Relaxed structures: Cmm2 V2MoO8(010) on Fd-3m Ge(110)

3 cells of V2MoO8(010) on 2 of Ge(110), with [001] along [1-10]; the film is strained by +3.2% and +0.0% in the plane and −1.6% along its normal. The learned potential PET-MAD placed the film on the substrate, for up to three pairs of terminations. DFT then relaxed up to 6 Å on each side of the interface, with the rest of the substrate held and the rest of the film rigid, and the same atoms of each slab alone.

The interface (44 Ge, 4 H, 9 Mo, 72 O and 18 V atoms), relaxed in r2SCAN+rVV10:
147
Lattice="4.0008 0 0 0 11.316 0 0 0 64" pbc="T T F"
H 0.011 1.942 7.041
H 2.002 5.136 7.037
H 0.011 7.6 7.041
H 2.002 10.794 7.037
Ge 0.004 2.852 8.283
Ge 2.004 4.229 8.283
Ge 0.004 8.509 8.283
Ge 2.004 9.887 8.283
Ge 2.004 0.001 10.254
Ge 0.004 1.418 10.254
Ge 2.004 5.659 10.254
Ge 0.004 7.076 10.254
Ge 0.002 2.829 12.257
Ge 2.003 4.246 12.256
Ge 0.002 8.487 12.257
Ge 2.003 9.904 12.256
Ge 2 0 14.257
Ge 0 1.414 14.257
Ge 2 5.658 14.257
Ge 0 7.073 14.257
Ge 0 2.829 16.258
Ge 2 4.244 16.258
Ge 0 8.487 16.258
Ge 2 9.902 16.258
Ge 2 0 18.258
Ge 0 1.414 18.258
Ge 2 5.658 18.258
Ge 0 7.073 18.258
Ge 0 2.829 20.258
Ge 2 4.244 20.258
Ge 0 8.487 20.258
Ge 2 9.902 20.258
Ge 2 0 22.259
Ge 0 1.414 22.259
Ge 2 5.658 22.259
Ge 0 7.073 22.259
Ge 4 2.914 24.225
Ge 2.007 9.809 24.181
Ge 1.999 4.345 24.345
Ge 0.006 8.423 24.285
Ge 0.014 1.242 25.99
Ge 2.016 11.221 26.126
Ge 2.006 5.804 26.397
Ge 4 7.229 26.448
Ge 0.045 2.656 27.903
Ge 2.038 4.029 28.104
Ge 1.927 10.03 28.234
Ge 3.937 8.695 28.453
O 1.929 11.289 29.517
O 0.059 2.136 29.683
O 0.023 5.65 29.781
O 2.02 4.043 29.936
O 1.997 7.394 30.245
V 3.998 3.98 30.418
V 0.385 7.23 30.452
V 1.035 0.893 30.753
O 2.064 1.803 31.534
O 0.21 0.02 31.955
O 0.037 3.932 32.022
O 0.056 7.635 32.067
O 2.137 3.876 33.945
Mo 0.436 0.128 34.028
O 2.142 0.1 33.958
O 0.153 1.987 33.956
O 0.156 5.742 33.99
Mo 0.423 7.691 34.032
O 2.129 7.655 33.966
O 0.151 9.53 33.981
Mo 0.43 3.907 34.084
O 0.177 0.07 35.879
O 0.177 3.843 35.879
O 0.177 7.614 35.879
O 2.168 0.187 37.584
V 0.592 3.729 37.596
O 2.168 3.959 37.584
V 0.592 7.502 37.596
O 2.168 7.731 37.584
V 0.592 11.274 37.596
O 0.288 1.995 37.965
O 0.288 5.767 37.965
O 0.288 9.539 37.965
O 0.291 0.109 39.554
O 0.291 3.881 39.554
O 0.291 7.653 39.554
V 0.594 1.839 39.915
O 2.172 2.065 39.925
V 0.594 5.611 39.915
O 2.172 5.837 39.925
V 0.594 9.383 39.915
O 2.172 9.609 39.925
O 0.178 1.961 41.638
O 0.178 5.733 41.638
O 0.178 9.505 41.638
O 0.252 0.019 43.485
Mo 0.534 1.74 43.478
O 2.232 1.934 43.48
O 0.252 3.792 43.485
Mo 0.534 5.512 43.478
O 2.232 5.706 43.48
O 0.252 7.564 43.485
Mo 0.534 9.284 43.478
O 2.232 9.478 43.48
O 0.177 1.956 45.326
O 0.177 5.729 45.326
O 0.177 9.501 45.326
V 0.592 1.844 47.043
O 2.168 2.073 47.032
V 0.592 5.615 47.043
O 2.168 5.845 47.032
V 0.592 9.387 47.043
O 2.168 9.617 47.032
O 0.288 0.109 47.412
O 0.288 3.881 47.412
O 0.288 7.653 47.412
O 0.291 1.995 49.001
O 0.291 5.767 49.001
O 0.291 9.539 49.001
O 2.172 0.179 49.372
V 0.594 3.725 49.362
O 2.172 3.951 49.372
V 0.594 7.497 49.362
O 2.172 7.723 49.372
V 0.594 11.269 49.362
O 0.178 0.075 51.085
O 0.178 3.847 51.085
O 0.178 7.619 51.085
O 0.266 1.884 52.92
Mo 0.542 3.611 52.923
O 2.245 3.727 52.923
O 0.266 5.656 52.92
Mo 0.542 7.383 52.923
O 2.245 7.499 52.923
O 0.266 9.428 52.92
Mo 0.542 11.155 52.923
O 2.245 11.271 52.923
O 0.178 0.085 54.766
O 0.178 3.857 54.766
O 0.178 7.629 54.766
V 0.351 3.76 56.504
V 0.351 7.532 56.504
V 0.351 11.303 56.504
O 1.94 0.17 56.772
O 1.94 3.942 56.772
O 1.94 7.713 56.772
O 0.051 2.146 56.866
O 0.051 5.918 56.866
O 0.051 9.69 56.866

The strained slab of Cmm2 V2MoO8(010) alone (9 Mo, 72 O and 18 V atoms), relaxed in r2SCAN+rVV10:
99
Lattice="4.0008 0 0 0 11.316 0 0 0 40.32" pbc="T T F"
O 0.052 2.196 6.769
O 0.052 5.964 6.772
O 0.051 9.739 6.773
O 1.95 0.228 6.873
O 1.951 3.999 6.874
O 1.952 7.77 6.871
V 0.365 0.029 7.147
V 0.365 3.802 7.146
V 0.366 7.571 7.147
O 0.197 0.144 8.888
O 0.197 3.914 8.887
O 0.198 7.687 8.886
O 2.24 0.308 10.722
Mo 0.534 0.413 10.73
O 0.241 2.134 10.745
O 2.237 4.081 10.721
Mo 0.531 4.185 10.729
O 0.24 5.908 10.744
O 2.241 7.854 10.721
Mo 0.534 7.957 10.73
O 0.241 9.678 10.746
O 0.209 0.129 12.572
O 0.209 3.901 12.572
O 0.209 7.673 12.572
V 0.624 0.016 14.288
O 2.2 0.245 14.277
V 0.624 3.788 14.288
O 2.2 4.017 14.277
V 0.624 7.56 14.288
O 2.2 7.789 14.277
O 0.32 2.054 14.658
O 0.32 5.826 14.658
O 0.32 9.598 14.658
O 0.323 0.168 16.247
O 0.323 3.94 16.247
O 0.323 7.712 16.247
V 0.626 1.897 16.608
O 2.203 2.124 16.617
V 0.626 5.669 16.608
O 2.203 5.896 16.617
V 0.626 9.441 16.608
O 2.203 9.668 16.617
O 0.21 2.019 18.33
O 0.21 5.792 18.33
O 0.21 9.563 18.33
O 0.284 0.078 20.178
Mo 0.565 1.798 20.171
O 2.264 1.992 20.173
O 0.284 3.85 20.178
Mo 0.565 5.571 20.171
O 2.264 5.764 20.173
O 0.284 7.622 20.178
Mo 0.565 9.342 20.171
O 2.264 9.536 20.173
O 0.209 2.015 22.019
O 0.209 5.787 22.019
O 0.209 9.559 22.019
V 0.624 1.902 23.736
O 2.2 2.131 23.724
V 0.624 5.674 23.736
O 2.2 5.903 23.724
V 0.624 9.446 23.736
O 2.2 9.675 23.724
O 0.32 0.168 24.105
O 0.32 3.94 24.105
O 0.32 7.712 24.105
O 0.323 2.054 25.694
O 0.323 5.826 25.694
O 0.323 9.598 25.694
V 0.626 0.011 26.055
O 2.203 0.238 26.065
V 0.626 3.783 26.055
O 2.203 4.01 26.065
V 0.626 7.555 26.055
O 2.203 7.782 26.065
O 0.21 0.134 27.777
O 0.21 3.905 27.777
O 0.21 7.678 27.777
O 2.277 0.013 29.616
O 0.298 1.942 29.612
Mo 0.574 3.67 29.616
O 2.277 3.785 29.616
O 0.298 5.714 29.612
Mo 0.574 7.442 29.616
O 2.277 7.557 29.616
O 0.298 9.486 29.612
Mo 0.574 11.214 29.616
O 0.21 0.144 31.459
O 0.21 3.916 31.459
O 0.21 7.688 31.459
V 0.383 0.046 33.197
V 0.383 3.818 33.197
V 0.383 7.59 33.197
O 1.971 0.228 33.464
O 1.971 4 33.464
O 1.971 7.772 33.464
O 0.083 2.205 33.559
O 0.083 5.977 33.559
O 0.083 9.749 33.559
